Relaxed surfaces of KTl3In4Te8 (P422)

Miller indices refer to the conventional cell with roughly a = 8.5 Å, c = 7.2 Å. A slab's termination, or an adsorbate's site, needn't be the most stable one. Unless it was free, the lattice is the bulk crystal's, which may come from another functional.

A (100) slab (8 In, 2 K, 16 Te and 6 Tl atoms), relaxed in r2SCAN+rVV10 with the first 16 atoms held:
32
Lattice="7.2471 0 0 0 8.535 0 0 0 31.4286" pbc="T T F"
Te 5.431 2.738 12.04
Te 1.816 5.797 12.04
K 0 0 13.577
Tl 3.624 0 13.577
In 0 4.268 13.577
In 3.624 4.268 13.577
Te 1.816 2.738 15.114
Te 5.431 5.797 15.114
Te 5.431 1.537 16.315
Te 1.816 6.998 16.315
In 0 0 17.844
In 3.624 0 17.844
Tl 0 4.268 17.844
Tl 3.624 4.268 17.844
Te 1.816 1.537 19.374
Te 5.431 6.998 19.374
Te 5.441 1.568 7.765
Te 1.807 6.967 7.765
In 0 0 9.214
In 3.624 0 9.202
Tl 0 4.268 9.481
Tl 3.624 4.268 9.457
Te 1.821 1.523 10.804
Te 5.426 7.012 10.804
Te 5.445 2.741 20.631
Te 1.802 5.794 20.631
Tl 3.624 0 21.843
K 0 0 22.186
In 0 4.268 22.237
In 3.624 4.268 22.189
Te 1.831 2.72 23.684
Te 5.416 5.815 23.684

A (112) slab (16 In, 4 K, 32 Te and 12 Tl atoms), relaxed in r2SCAN+rVV10 with the first 24 atoms held:
64
Lattice="12.0703 0 0 0 14.0788 0 0 0 27.9865" pbc="T T F"
Te 0.85 0.204 12.439
Te 5.186 0.213 12.433
K 0 3.73 12.44
Tl 6.035 3.73 12.44
Te 5.186 7.248 12.446
Te 0.85 7.257 12.441
Tl 0 10.77 12.44
Tl 6.035 10.77 12.44
Te 9.048 5.394 13.56
Te 9.058 12.429 13.552
In 3.018 1.143 13.993
In 9.053 1.143 13.993
In 3.018 8.183 13.993
In 9.053 8.183 13.993
Te 3.023 3.937 14.434
Te 3.013 10.972 14.427
Te 6.885 2.083 15.548
Tl 0 5.596 15.547
Tl 6.035 5.596 15.547
Te 6.885 9.109 15.545
Te 11.221 9.117 15.54
Tl 0 12.635 15.547
K 6.035 12.635 15.547
Te 11.221 2.074 15.553
Te 2.783 0.254 8.241
Te 2.725 7.341 8.24
In 1.194 5.086 8.689
In 1.227 12.1 8.708
Te 10.581 12.217 8.729
Te 10.55 5.167 8.77
K 5.996 8.79 9.133
Tl 11.785 1.429 9.384
Tl 6.021 1.57 9.353
Te 6.66 5.275 9.441
Te 6.683 12.378 9.422
Tl 11.745 8.479 9.458
Te 2.818 3.567 10.357
Te 2.826 10.586 10.412
In 8.744 6.215 10.878
In 3.115 6.349 10.887
In 8.83 13.216 10.87
In 3.101 13.376 10.907
Te 8.962 1.969 11.29
Te 8.948 9.039 11.306
Te 2.926 0.318 16.697
Te 2.913 7.327 16.681
In 9.136 2.989 17.08
In 2.795 3.15 17.116
In 9.15 10.017 17.1
In 2.709 10.151 17.108
Te 8.861 5.78 17.575
Te 8.853 12.799 17.629
Tl 5.71 7.886 18.528
Te 0.624 11.091 18.545
Tl 12.056 0.717 18.634
Tl 5.75 0.858 18.602
Te 0.648 3.988 18.565
K 12.031 7.576 18.853
Te 4.515 11.198 19.216
Te 4.546 4.149 19.257
In 7.262 4.266 19.278
In 7.23 11.279 19.297
Te 8.818 2.033 19.746
Te 8.76 9.025 19.746

A (210) slab (12 In, 3 K, 24 Te and 9 Tl atoms), relaxed in r2SCAN+rVV10 with the first 18 atoms held:
48
Lattice="7.2471 0 0 0 19.0849 0 0 0 29.216" pbc="T T F"
Te 1.816 7.784 12.428
Te 5.431 9.396 12.965
Te 5.431 17.867 13.509
Tl 0 1.908 13.655
Tl 3.624 1.908 13.655
In 0 11.451 13.655
In 3.624 11.451 13.655
Te 5.431 5.035 13.802
Te 5.431 13.506 14.346
Te 1.816 15.118 14.883
Te 1.816 4.498 15.414
K 0 7.634 15.564
Tl 3.624 7.634 15.564
In 0 17.176 15.564
In 3.624 17.176 15.564
Te 1.816 10.77 15.714
Te 1.816 0.15 16.245
Te 5.431 1.762 16.782
Te 1.81 0.578 7.71
K 0.017 3.636 8.163
Tl 3.635 3.572 8.52
Te 5.39 16.855 9.019
Te 5.423 6.316 9.643
In 3.588 18.855 9.75
In 7.222 18.858 9.673
Te 5.405 1.834 10.507
Te 1.819 3.679 11.135
Te 1.813 12.192 11.635
In 7.219 5.812 11.749
K 7.149 15.218 11.717
In 3.64 5.8 11.772
Te 1.754 18.285 11.806
Tl 3.549 15.322 12.022
Tl 0.039 13.305 17.29
Tl 3.645 13.373 17.306
Te 5.426 10.32 17.376
In 0.032 3.719 17.461
In 3.603 3.74 17.459
Te 5.44 16.426 17.579
Te 5.445 5.867 18.103
Te 1.804 7.683 18.709
In 3.614 9.781 19.479
In 7.226 9.764 19.49
Te 1.821 3.258 19.58
Te 1.789 11.778 20.146
Tl 0.019 5.942 20.819
Tl 3.644 5.978 20.833
Te 5.412 8.929 21.463

A (310) slab (16 In, 4 K, 32 Te and 12 Tl atoms), relaxed in r2SCAN+rVV10 with the first 36 atoms held:
64
Lattice="7.2471 0 0 0 26.9901 0 0 0 30.2343" pbc="T T F"
In 0 4.049 12.42
In 3.624 4.049 12.42
In 0 17.544 12.42
In 3.624 17.544 12.42
Te 1.816 10.412 13.178
Te 5.431 23.916 13.183
Te 1.816 5.99 13.385
Te 5.431 19.48 13.395
Tl 0 0 13.77
Tl 3.624 0 13.77
K 0 13.495 13.77
Tl 3.624 13.495 13.77
Te 5.431 7.51 14.145
Te 1.816 21 14.154
Te 5.431 3.074 14.357
Te 1.816 16.579 14.362
In 0 9.447 15.119
In 3.624 9.447 15.119
In 0 22.942 15.119
In 3.624 22.942 15.119
Te 1.816 2.315 15.877
Te 5.431 15.819 15.882
Te 5.431 11.383 16.094
Te 1.816 24.883 16.084
K 0 5.398 16.469
Tl 3.624 5.398 16.469
Tl 0 18.893 16.469
Tl 3.624 18.893 16.469
Te 5.431 26.403 16.844
Te 1.816 12.903 16.853
Te 1.816 8.481 17.061
Te 5.431 21.967 17.056
In 0 1.35 17.818
In 3.624 1.35 17.818
In 0 14.845 17.818
In 3.624 14.845 17.818
Te 1.814 26.461 7.682
K 0.036 2.446 8.53
Te 5.389 23.504 8.608
Tl 3.657 2.343 8.89
In 7.227 25.4 9.518
In 3.591 25.397 9.599
Te 5.439 4.863 10.411
Te 1.816 18.504 10.503
Te 5.415 0.347 10.619
K 7.189 21.516 11.039
Tl 3.587 21.623 11.358
Te 1.825 2.04 11.491
Te 5.431 15.618 11.458
Te 1.756 24.56 11.561
Te 5.426 7.818 18.643
Te 5.434 3.365 18.767
Te 1.808 16.769 18.771
Tl 0.03 10.8 18.975
Tl 3.629 10.841 18.996
Te 1.8 5.029 19.611
Te 5.438 13.853 19.72
Te 1.812 0.571 19.834
In 3.615 7.002 20.654
In 7.227 6.993 20.664
Tl 0.014 3.027 21.471
Tl 3.627 3.05 21.49
Te 1.795 8.894 21.59
Te 5.414 5.891 22.503

A (110) slab (8 In, 2 K, 16 Te and 6 Tl atoms), relaxed in r2SCAN+rVV10 with the first 8 atoms held:
32
Lattice="7.2471 0 0 0 12.0703 0 0 0 27.6303" pbc="T T F"
Te 5.431 3.013 12.966
Te 1.816 9.058 12.966
Tl 0 0 13.815
Tl 3.624 0 13.815
K 0 6.035 13.815
Tl 3.624 6.035 13.815
Te 1.816 3.013 14.665
Te 5.431 9.058 14.665
K 0 0 8.047
Tl 3.624 0 8.409
Te 5.43 2.993 8.609
Te 1.817 9.078 8.609
Te 1.822 5.241 10.74
Te 5.425 6.829 10.74
In 3.647 3.142 10.792
In 7.221 3.149 10.77
In 0.026 8.922 10.77
In 3.601 8.928 10.792
Te 1.826 0.944 10.857
Te 5.422 11.126 10.857
In 3.603 2.883 16.848
Te 5.438 5.099 16.798
Te 1.809 6.971 16.798
In 3.644 9.188 16.848
Te 5.443 0.788 16.876
In 0.032 2.882 16.855
In 7.215 9.188 16.855
Te 1.805 11.283 16.876
Te 1.821 3.074 19.012
Te 5.427 8.997 19.012
Tl 0 6.035 19.359
Tl 3.624 6.035 19.365
